Relaxed structures: Fm-3m RbH(100) on I-4 Cu2ZnGeTe4(001)

4 cells of RbH(100) on 2 of Cu2ZnGeTe4(001), with [01-1] along [110]; the film is strained by +0.5% and +0.5% in the plane and +0.1% along its normal. The learned potential PET-MAD placed the film on the substrate, for up to three pairs of terminations. DFT then relaxed up to 6 Å on each side of the interface, with the rest of the substrate held and the rest of the film rigid, and the same atoms of each slab alone.

The interface (16 Cu, 8 Ge, 28 H, 28 Rb, 32 Te and 8 Zn atoms), relaxed in r2SCAN+rVV10:
120
Lattice="5.9938 5.9938 0 -5.9938 5.9938 0 0 0 56" pbc="T T F"
Ge 1.368 9.97 6.893
Te 1.425 7.291 7.003
Te 1.09 2.091 7.217
Te -1.075 3.926 7.228
Te -1.348 10.322 7.202
Cu 3.636 6.529 8.014
Cu 2.914 8.94 8.636
Zn 0.06 0.183 8.705
Cu 2.967 3.017 8.712
Zn -0.08 5.886 8.723
Te -1.522 7.536 10.172
Te 1.458 10.464 10.18
Te -1.576 1.617 10.301
Te 1.525 4.445 10.267
Cu 0 2.997 11.743
Ge -2.997 5.994 11.743
Ge 2.997 5.994 11.743
Cu 0 8.991 11.743
Te 1.432 1.493 13.251
Te -1.432 4.501 13.251
Te 1.432 7.486 13.251
Te -1.432 10.495 13.251
Cu 0 0 14.726
Zn -2.997 2.997 14.726
Zn 2.997 2.997 14.726
Cu 0 5.994 14.726
Te -4.501 4.562 16.201
Te 1.493 4.562 16.201
Te -1.493 7.426 16.201
Te 4.501 7.426 16.201
Ge 0 2.997 17.708
Cu -2.997 5.994 17.708
Cu 2.997 5.994 17.708
Ge 0 8.991 17.708
Te -1.565 4.489 19.216
Te 4.429 4.489 19.216
Te -4.429 7.498 19.216
Te 1.565 7.498 19.216
Zn 0 0 20.691
Cu -2.997 2.997 20.691
Cu 2.997 2.997 20.691
Zn 0 5.994 20.691
Te -1.504 1.565 22.166
Te 1.504 4.429 22.166
Te -1.504 7.559 22.166
Te 1.504 10.423 22.166
Cu 0 2.997 23.673
Ge -2.997 5.994 23.673
Ge 2.997 5.994 23.673
Cu 0 8.991 23.673
Te -1.396 10.493 25.118
Te 1.421 1.514 25.151
Te -1.41 4.491 25.155
Te 1.444 7.514 25.205
Zn 3.033 3.041 26.619
Cu -0.003 11.977 26.606
Cu -0.062 6.011 26.673
Zn -2.974 3.093 26.766
Te -4.556 4.605 28.133
Te 1.525 4.558 28.097
Te -1.563 7.448 28.08
Te 4.48 7.392 28.139
Ge 0.717 2.314 29.247
Cu -3.497 6.556 29.526
H 0.084 2.986 30.618
Rb 0.158 6.254 31.009
Rb 2.888 8.992 31.022
H -3.204 6.231 31.081
Rb 3.325 3.329 31.188
Rb 5.78 5.784 31.298
H 2.969 6.135 31.659
H 0.091 9.012 31.66
Rb -2.947 6.134 34.145
Rb 0.077 3.113 34.25
H 3.033 3.111 34.235
H -2.856 3.182 34.212
H -0.002 6.04 34.226
H 0.071 0.152 34.258
Rb 3.015 6.151 34.341
Rb 0.099 9.068 34.351
Rb 0.062 0.126 37.231
Rb -2.935 3.123 37.231
H 0.062 3.123 37.231
Rb 3.059 3.123 37.231
H -2.935 6.12 37.231
Rb 0.062 6.12 37.231
H 3.059 6.12 37.231
H 0.062 9.117 37.231
H 0.062 0.126 40.213
H -2.935 3.123 40.213
Rb 0.062 3.123 40.213
H 3.059 3.123 40.213
Rb -2.935 6.12 40.213
H 0.062 6.12 40.213
Rb 3.059 6.12 40.213
Rb 0.062 9.117 40.213
Rb 0.062 0.126 43.195
Rb -2.935 3.123 43.195
H 0.062 3.123 43.195
Rb 3.059 3.123 43.195
H -2.935 6.12 43.195
Rb 0.062 6.12 43.195
H 3.059 6.12 43.195
H 0.062 9.117 43.195
H 0.06 0.126 46.19
H -2.937 3.123 46.19
Rb 0.072 3.131 46.175
H 3.057 3.123 46.19
Rb -2.924 6.128 46.175
H 0.06 6.119 46.19
Rb 3.069 6.128 46.175
Rb 0.072 9.125 46.175
H 0.055 3.114 49.081
H -2.942 6.111 49.081
H 3.052 6.111 49.081
H 0.055 9.108 49.081
Rb 0.06 0.123 49.154
Rb -2.936 3.12 49.154
Rb 3.057 3.12 49.154
Rb 0.061 6.117 49.154

The strained slab of Fm-3m RbH(100) alone (28 H and 28 Rb atoms), relaxed in r2SCAN+rVV10:
56
Lattice="5.9938 5.9938 0 -5.9938 5.9938 0 0 0 32" pbc="T T F"
Rb 0.066 0.148 7.056
H 0.059 3.134 7.134
Rb 3.065 3.143 7.079
Rb -2.928 3.151 7.074
H -2.936 6.133 7.147
Rb 0.06 6.137 7.071
H 3.06 6.135 7.146
H 0.06 9.133 7.152
H 0.072 0.15 10.03
H 3.075 3.148 10.036
H -2.921 3.151 10.038
H 0.067 6.142 10.036
Rb 0.084 3.145 10.053
Rb -2.923 6.153 10.059
Rb 3.073 6.156 10.054
Rb 0.085 9.143 10.052
Rb 0.082 0.157 13.021
Rb -2.915 3.154 13.021
H 0.082 3.154 13.021
Rb 3.078 3.154 13.021
H -2.915 6.151 13.021
Rb 0.082 6.151 13.021
H 3.078 6.151 13.021
H 0.082 9.148 13.021
H 0.082 0.157 16.003
H -2.915 3.154 16.003
Rb 0.082 3.154 16.003
H 3.078 3.154 16.003
Rb -2.915 6.151 16.003
H 0.082 6.151 16.003
Rb 3.078 6.151 16.003
Rb 0.082 9.148 16.003
Rb 0.082 0.157 18.985
Rb -2.915 3.154 18.985
H 0.082 3.154 18.985
Rb 3.078 3.154 18.985
H -2.915 6.151 18.985
Rb 0.082 6.151 18.985
H 3.078 6.151 18.985
H 0.082 9.148 18.985
H 0.08 0.157 21.98
H -2.917 3.153 21.98
Rb 0.092 3.162 21.965
H 3.077 3.153 21.98
Rb -2.905 6.159 21.965
H 0.08 6.15 21.98
Rb 3.089 6.159 21.965
Rb 0.092 9.156 21.965
Rb 0.08 0.154 24.945
H 0.075 3.145 24.871
Rb -2.917 3.151 24.945
Rb 3.077 3.151 24.945
H -2.922 6.142 24.871
Rb 0.08 6.148 24.945
H 3.072 6.142 24.871
H 0.075 9.139 24.871
